Relaxed surfaces of HfZr5N3 (Cmmm)

Miller indices refer to the conventional cell with roughly a = 7.7 Å, b = 22.9 Å, c = 3.3 Å. A slab's termination, or an adsorbate's site, needn't be the most stable one. Unless it was free, the lattice is the bulk crystal's, which may come from another functional.

A (100) slab (6 Hf, 18 N and 30 Zr atoms), relaxed in r2SCAN:
54
Lattice="3.2939 0 0 0 22.8356 0 0 0 25.7858" pbc="T T F"
Zr 1.647 0 7.679
Zr 1.647 7.597 7.663
Zr 1.647 15.238 7.663
N 1.647 3.749 9.01
Zr 0 5.308 9.03
Zr 0 9.894 9.049
N 1.647 11.418 9.026
Zr 0 12.942 9.049
Zr 0 17.528 9.03
N 1.647 19.087 9.01
N 0 0 9.104
Hf 0 2.271 9.06
N 0 7.599 9.078
N 0 15.237 9.078
Hf 0 20.565 9.06
Zr 1.647 0 10.638
Zr 1.647 7.61 10.627
Zr 1.647 15.226 10.627
Zr 1.647 3.807 11.345
Zr 1.647 11.418 11.347
Zr 1.647 19.029 11.345
N 1.647 0 12.893
Zr 0 1.562 12.893
N 0 3.817 12.893
Zr 0 6.07 12.893
N 1.647 7.658 12.893
Hf 0 9.172 12.893
N 0 11.418 12.893
Hf 0 13.664 12.893
N 1.647 15.177 12.893
Zr 0 16.766 12.893
N 0 19.019 12.893
Zr 0 21.274 12.893
Zr 1.647 3.807 14.441
Zr 1.647 11.418 14.439
Zr 1.647 19.029 14.441
Zr 1.647 0 15.148
Zr 1.647 7.61 15.159
Zr 1.647 15.226 15.159
N 0 0 16.682
Hf 0 2.271 16.726
N 0 7.599 16.708
Zr 0 9.894 16.737
Zr 0 12.942 16.737
N 0 15.237 16.708
Hf 0 20.565 16.726
N 1.647 3.749 16.776
Zr 0 5.308 16.756
N 1.647 11.418 16.76
Zr 0 17.528 16.756
N 1.647 19.087 16.776
Zr 1.647 0 18.106
Zr 1.647 7.597 18.123
Zr 1.647 15.238 18.123

A (201) slab (10 Hf, 30 N and 50 Zr atoms), relaxed in r2SCAN with the first 27 atoms held:
90
Lattice="10.1045 0 0 5.0523 11.4178 0 0 0 27.488" pbc="T T F"
Zr 1.404 0 11.477
Zr 6.457 3.8 11.477
Zr 11.509 7.617 11.477
N 7.641 0 12.495
N 2.588 3.759 12.495
N 7.641 7.659 12.495
Zr 3.773 0 13.514
Zr 8.825 3.8 13.513
Zr 3.772 7.617 13.513
N 1.515 0 13.744
Zr 6.567 1.552 13.744
Hf 1.515 2.247 13.744
N 6.567 3.814 13.744
Zr 11.619 5.345 13.744
Zr 6.567 6.073 13.744
N 11.619 7.604 13.744
Hf 6.567 9.171 13.744
Zr 11.619 9.866 13.744
Zr 9.361 0 13.974
Zr 4.309 3.8 13.975
Zr 9.361 7.617 13.975
N 5.493 0 14.993
N 10.545 3.759 14.993
N 5.493 7.659 14.993
Zr 1.625 0 16.011
Zr 6.677 3.8 16.011
Zr 11.73 7.617 16.011
N 1.817 0 7.975
N 5.903 0 8.598
Zr 8.048 0 8.619
Zr 3.033 3.827 8.639
N 10.915 3.806 8.618
N 5.862 7.612 8.618
Zr 8.085 7.591 8.639
Zr 0.769 1.586 8.784
Zr 5.821 9.832 8.784
Zr 3.662 0 8.931
Hf 5.81 2.212 8.894
Zr 5.794 5.393 8.851
Zr 10.846 6.024 8.851
Hf 10.862 9.206 8.894
Zr 8.652 3.846 9.013
Zr 3.6 7.572 9.013
N 9.814 0 9.963
N 4.744 3.775 10.01
N 9.796 7.643 10.01
Zr 5.936 0 11.026
Zr 10.998 3.815 11.033
Zr 5.946 7.602 11.033
N 3.633 0 11.2
Zr 8.726 1.56 11.223
Hf 3.662 2.232 11.214
N 8.706 3.81 11.231
Zr 3.678 5.354 11.247
Zr 8.73 6.064 11.247
N 3.654 7.608 11.231
Hf 8.715 9.186 11.214
Zr 13.778 9.858 11.223
N 9.481 0 16.255
Zr 4.404 1.567 16.261
Hf 9.467 2.234 16.251
N 4.441 3.81 16.307
Zr 9.475 5.36 16.29
Zr 4.423 6.057 16.29
N 9.493 7.608 16.307
Hf 4.415 9.183 16.251
Zr 9.456 9.851 16.261
Zr 7.183 0 16.447
Zr 2.14 3.795 16.467
Zr 7.192 7.623 16.467
N 3.315 0 17.497
N 8.382 3.759 17.507
N 13.434 7.658 17.507
Zr 9.556 0 18.476
Zr 2.241 1.599 18.626
Hf 7.342 2.19 18.646
Zr 4.43 3.774 18.575
Zr 9.482 7.643 18.575
Hf 12.394 9.227 18.646
Zr 7.293 9.819 18.626
Zr 7.311 5.343 18.709
Zr 12.364 6.075 18.709
Zr 5.014 0 18.843
N 7.261 0 18.871
N 2.181 3.842 18.892
Zr 10.137 3.777 18.869
Zr 5.085 7.641 18.869
N 7.233 7.576 18.892
N 6.287 3.718 19.49
N 11.34 7.7 19.49

A (131) slab (8 Hf, 24 N and 40 Zr atoms), relaxed in r2SCAN:
72
Lattice="8.3398 0 0 -2.2185 12.287 0 0 0 25.1111" pbc="T T F"
Zr 3.717 0.971 7.753
Zr 5.734 3.475 7.776
Zr 0.204 5.047 7.769
Zr 2.214 7.595 7.773
Hf 5.004 9.182 7.821
Zr -1.31 11.687 7.76
N 3.594 3.049 8.316
N 7.761 2.98 8.323
N 0.081 7.125 8.309
N 4.254 7.184 8.341
N 0.728 11.229 8.3
N 4.889 11.266 8.308
Hf 6.918 1.023 9.139
Zr 1.473 2.514 9.11
Zr 3.41 5.139 9.114
Zr 6.297 6.621 9.109
Zr -0.129 9.224 9.095
Zr 2.774 10.723 9.116
Zr 4.351 2.304 10.39
Zr 7.161 3.88 10.398
Zr 0.837 6.42 10.395
Hf 3.65 7.99 10.414
Zr 5.653 10.513 10.408
Zr 0.139 12.077 10.394
N 6.408 1.825 11.145
N 7.045 5.977 11.146
N -0.623 10.054 11.145
N 2.221 1.889 11.151
N 2.897 5.991 11.168
N 3.525 10.076 11.158
Zr 0.132 1.436 11.944
Zr 2.139 3.974 11.943
Zr 4.95 5.548 11.945
Zr -1.394 8.063 11.933
Zr 1.428 9.634 11.937
Hf 3.43 12.146 11.939
Zr 3.007 1.15 13.166
Zr 5.818 2.723 13.168
Zr -0.516 5.262 13.167
Hf 2.308 6.838 13.172
Zr 4.31 9.35 13.174
Zr -1.208 10.921 13.178
N 5.059 0.706 13.943
N 0.912 0.721 13.965
N 5.735 4.808 13.961
N 1.549 4.873 13.966
N 2.213 8.908 13.953
N 6.361 8.931 13.966
Zr 7.12 0.278 14.716
Zr 0.795 2.817 14.713
Zr 3.606 4.394 14.722
Zr 5.599 6.908 14.717
Zr 0.085 8.471 14.704
Hf 2.088 10.995 14.697
Zr 1.66 0.076 16.002
Zr 4.546 1.559 15.997
Zr 6.484 4.183 16.001
Hf 1.039 5.674 15.972
Zr 2.964 8.262 15.995
Zr 5.867 9.76 16.016
N 4.363 3.649 16.795
N 0.195 3.718 16.788
N 0.849 7.719 16.803
N 5.01 7.755 16.811
N 1.484 11.801 16.77
N 5.657 11.86 16.802
Zr 7.752 1.65 17.342
Zr 2.222 3.222 17.335
Hf 0.734 9.802 17.29
Zr 3.524 11.389 17.338
Zr 4.239 5.727 17.358
Zr -1.292 7.297 17.351

A (061) slab (10 Hf, 30 N and 50 Zr atoms), relaxed in r2SCAN with the first 27 atoms held:
90
Lattice="7.6618 0 0 3.8309 15.1001 0 0 0 27.4478" pbc="T T F"
Zr 3.831 4.592 11.474
Zr 7.662 9.616 11.466
Hf 3.831 14.643 11.461
N 3.831 0.728 12.487
N 7.662 5.749 12.476
N 3.831 10.789 12.481
Zr 7.662 1.886 13.488
Hf 3.831 6.935 13.502
Zr 7.662 11.962 13.497
Zr 1.562 4.682 13.73
Zr 6.1 4.682 13.73
Zr 5.393 9.711 13.727
N 7.662 9.711 13.727
Zr 9.931 9.711 13.727
N 3.831 14.709 13.696
Zr 6.1 14.741 13.723
Zr 9.223 14.741 13.723
N 3.831 4.714 13.757
Zr 3.831 2.436 13.965
Zr 7.662 7.46 13.957
Hf 3.831 12.488 13.952
N 7.662 3.594 14.967
N 3.831 8.633 14.972
N 7.662 13.673 14.977
Hf 3.831 4.779 15.992
Zr 7.662 9.807 15.987
Zr 3.831 14.83 15.979
N 3.831 5.038 7.962
N 3.831 15.076 8.002
Zr 3.831 1.154 8.611
N 7.662 3.997 8.586
Zr 7.662 6.235 8.648
N 3.831 9.115 8.612
N 7.662 14.055 8.601
Hf 3.831 11.218 8.669
Zr 2.254 3.977 8.769
Zr 5.408 3.977 8.769
Zr 5.421 14.005 8.773
Zr 9.903 14.005 8.773
Hf 7.662 1.792 8.917
Zr 3.831 6.863 8.945
Zr 6.054 9.014 8.856
Zr 9.269 9.014 8.856
Zr 7.662 11.778 9.005
N 3.831 2.918 9.956
N 7.662 7.934 9.982
N 3.831 12.97 9.969
Zr 7.662 4.086 11.003
Hf 3.831 9.103 11.032
Zr 7.662 14.14 11.015
N 7.662 1.747 11.129
Zr 2.26 1.802 11.198
Zr 5.401 1.802 11.198
N 3.831 6.842 11.222
Zr 6.085 6.847 11.216
Zr 9.239 6.847 11.216
Zr 5.399 11.879 11.228
N 7.662 11.86 11.214
Zr 9.925 11.879 11.228
Zr 1.563 2.514 16.238
Zr 6.098 2.514 16.238
N 3.831 2.556 16.25
Zr 2.26 7.545 16.219
Zr 5.401 7.545 16.219
N 7.662 7.566 16.223
N 3.831 12.582 16.241
Zr 6.084 12.572 16.238
Zr 9.239 12.572 16.238
Zr 3.831 0.244 16.437
Zr 7.662 5.288 16.433
Hf 3.831 10.315 16.429
N 3.831 6.463 17.446
N 7.662 1.429 17.491
N 7.662 11.491 17.481
Hf 3.831 2.6 18.421
Zr 7.662 7.592 18.437
Zr 3.831 12.561 18.515
Zr 2.228 5.415 18.603
Zr 5.434 5.415 18.603
Zr 6.052 10.404 18.604
Zr 9.272 10.404 18.604
Zr 1.592 0.38 18.671
Zr 6.07 0.38 18.671
Hf 3.831 8.156 18.778
N 3.831 10.298 18.838
Zr 7.662 13.201 18.81
N 3.831 0.388 18.852
Zr 7.662 3.193 18.853
N 7.662 5.34 18.856
N 3.831 14.409 19.449

A (170) slab (8 Hf, 24 N and 40 Zr atoms), relaxed in r2SCAN with the first 27 atoms held:
72
Lattice="3.2939 0 0 0 29.1459 0 0 0 26.9136" pbc="T T F"
Zr 0 4.007 11.332
N 0 8.132 11.425
Hf 0 12.271 11.483
Zr 1.647 18.763 11.806
Zr 1.647 9.574 12.024
N 1.647 28.722 11.961
Zr 0 16.068 12.344
N 0 20.2 12.418
Zr 0 24.333 12.491
Zr 1.647 1.68 12.811
N 1.647 11.678 12.874
Zr 1.647 21.637 13.03
N 0 3.123 13.411
Hf 0 28.13 13.352
Zr 0 7.247 13.503
Zr 1.647 13.75 13.802
N 1.647 23.725 13.918
Zr 1.647 4.554 14.035
Zr 0 11.057 14.334
N 0 15.181 14.426
Hf 0 19.32 14.485
Zr 1.647 25.812 14.807
N 1.647 6.626 14.962
Zr 1.647 16.623 15.025
Zr 0 23.117 15.346
N 0 27.25 15.419
Zr 0 2.236 15.492
Zr 0 22.256 7.605
Zr 1.647 19.691 7.897
Zr 1.647 28.642 8.044
N 0 0.931 8.317
Zr 0 25.8 8.292
N 1.647 9.66 8.462
Hf 0 5.279 8.652
Zr 1.647 2.461 8.906
Zr 1.647 11.65 8.962
N 1.647 21.647 8.954
Zr 0 8.67 9.176
N 0 13.056 9.302
Zr 0 17.408 9.544
N 1.647 4.61 9.831
Zr 1.647 23.708 9.871
Zr 1.647 14.563 9.975
Hf 0 20.993 10.336
N 0 25.229 10.412
Zr 0 0.277 10.55
N 1.647 16.674 10.849
Zr 1.647 6.633 10.94
Zr 1.647 26.677 10.934
Zr 1.647 8.684 15.928
N 1.647 18.755 15.922
Zr 1.647 28.762 15.897
Hf 0 5.951 16.305
N 0 10.129 16.406
Zr 0 14.302 16.487
Zr 1.647 20.877 16.843
N 1.647 1.643 16.974
Zr 1.647 11.621 16.956
Zr 0 18.071 17.3
N 0 22.352 17.556
Hf 0 26.701 17.611
Zr 1.647 3.776 17.899
Zr 1.647 23.762 17.89
N 1.647 13.64 18.015
Zr 0 0.959 18.203
N 1.647 25.764 18.355
N 0 5.306 18.501
Zr 0 9.572 18.551
Zr 1.647 6.727 18.806
Zr 1.647 15.763 18.989
N 0 16.96 19.055
Hf 0 12.989 19.223

A (391) slab (14 Hf, 42 N and 70 Zr atoms), relaxed in r2SCAN:
126
Lattice="12.504 0 0 5.4619 14.5896 0 0 0 24.8389" pbc="T T F"
Zr 4.837 3.433 7.647
Zr 14.989 8.291 7.642
Zr 12.638 13.157 7.629
Zr 12.059 1.435 7.652
Zr 8.942 2.908 7.718
Zr 14.168 5.005 7.709
Hf 9.688 6.274 7.693
Zr 6.587 7.733 7.714
Zr 11.803 9.839 7.712
Zr 7.318 11.226 7.651
Zr 16.758 12.62 7.727
Hf 4.001 0.171 7.784
N 14.682 12.884 7.85
N 6.887 3.195 7.887
N 13.116 3.213 7.865
N 4.535 8.029 7.865
N 10.726 8.04 7.857
N 8.404 12.996 7.891
N 4.403 1.959 9.131
N 10.61 2.034 9.094
N 14.552 6.809 9.111
N 8.248 6.858 9.097
N 12.201 11.662 9.086
N 5.903 11.81 9.145
Zr 9.478 0.069 9.183
Zr 2.156 2.313 9.207
Zr 11.659 4.052 9.244
Hf 7.112 4.933 9.209
Zr 4.284 6.357 9.245
Zr 12.307 7.164 9.194
Zr 9.292 8.914 9.241
Zr 4.783 9.813 9.19
Zr 14.44 11.243 9.248
Zr 9.955 12.029 9.191
Zr 6.637 1.515 9.258
Hf 6.967 13.792 9.29
N 8.076 0.692 10.82
N 1.764 0.812 10.843
Zr 12.024 1.085 10.809
Hf 4.539 3.627 10.822
N 5.721 5.523 10.816
N 11.928 5.667 10.833
Zr 9.678 5.941 10.816
Zr 14.698 8.503 10.807
N 9.57 10.527 10.815
N 15.876 10.456 10.842
Zr 7.319 10.825 10.814
Zr 12.352 13.351 10.799
Zr 4.034 0.482 10.889
Zr 9.221 2.675 10.851
Zr 14.193 5.321 10.857
Zr 6.867 7.528 10.86
Zr 11.838 10.194 10.853
Hf 17.029 12.405 10.865
Hf 1.946 2.457 12.388
N 3.139 4.341 12.405
N 9.394 4.374 12.423
Zr 7.145 4.636 12.388
Zr 12.103 7.331 12.385
N 7.037 9.24 12.415
N 13.293 9.273 12.434
Zr 4.79 9.52 12.389
Zr 9.75 12.186 12.383
N 10.947 14.102 12.419
N 17.199 14.102 12.419
Zr 14.954 14.362 12.372
Zr 6.682 1.427 12.456
Zr 11.642 4.094 12.45
Zr 4.329 6.283 12.454
Zr 9.287 8.978 12.451
Hf 14.486 11.157 12.451
Zr 6.939 13.841 12.467
Zr 12.397 13.132 13.95
Zr 4.079 0.263 14.04
Hf 11.907 1.209 13.974
Zr 9.112 2.789 14.025
N 6.862 3.087 14.024
N 13.059 3.158 13.997
Zr 4.594 3.42 13.986
Zr 14.238 5.111 14.032
Zr 9.565 6.086 13.979
Zr 6.754 7.673 14.022
N 4.504 7.946 14.006
N 10.711 8.091 14.023
Zr 14.743 8.293 13.982
Hf 11.892 9.987 14.016
Zr 7.211 10.939 13.988
Zr 16.912 12.529 14.03
N 14.667 12.801 13.995
N 8.356 12.922 14.019
Hf 14.926 14.411 15.549
Zr 6.477 1.585 15.648
Zr 1.992 2.371 15.591
Zr 11.649 3.801 15.649
Zr 7.139 4.7 15.597
Zr 4.124 6.45 15.645
Zr 12.148 7.257 15.594
Hf 9.319 8.681 15.63
Zr 4.773 9.562 15.595
Zr 14.275 11.301 15.632
Zr 9.795 12.099 15.58
N 10.529 1.804 15.694
N 8.183 6.756 15.742
N 14.384 6.805 15.728
N 5.822 11.58 15.745
N 12.028 11.654 15.708
Zr 6.953 13.544 15.656
N 4.231 1.952 15.753
N 8.027 0.617 16.948
N 1.75 0.73 16.989
N 5.705 5.573 16.981
N 11.896 5.585 16.974
N 9.545 10.419 16.952
N 15.82 10.4 16.974
Zr 12.177 0.993 17.112
Zr 4.629 3.775 17.127
Zr 9.845 5.881 17.124
Hf 6.743 7.34 17.146
Zr 14.768 8.608 17.13
Zr 7.49 10.706 17.121
Hf 12.431 13.443 17.055
Zr 3.793 0.457 17.21
Zr 9.114 2.388 17.188
Zr 13.947 5.322 17.197
Zr 11.595 10.181 17.192
Zr 16.877 12.179 17.187
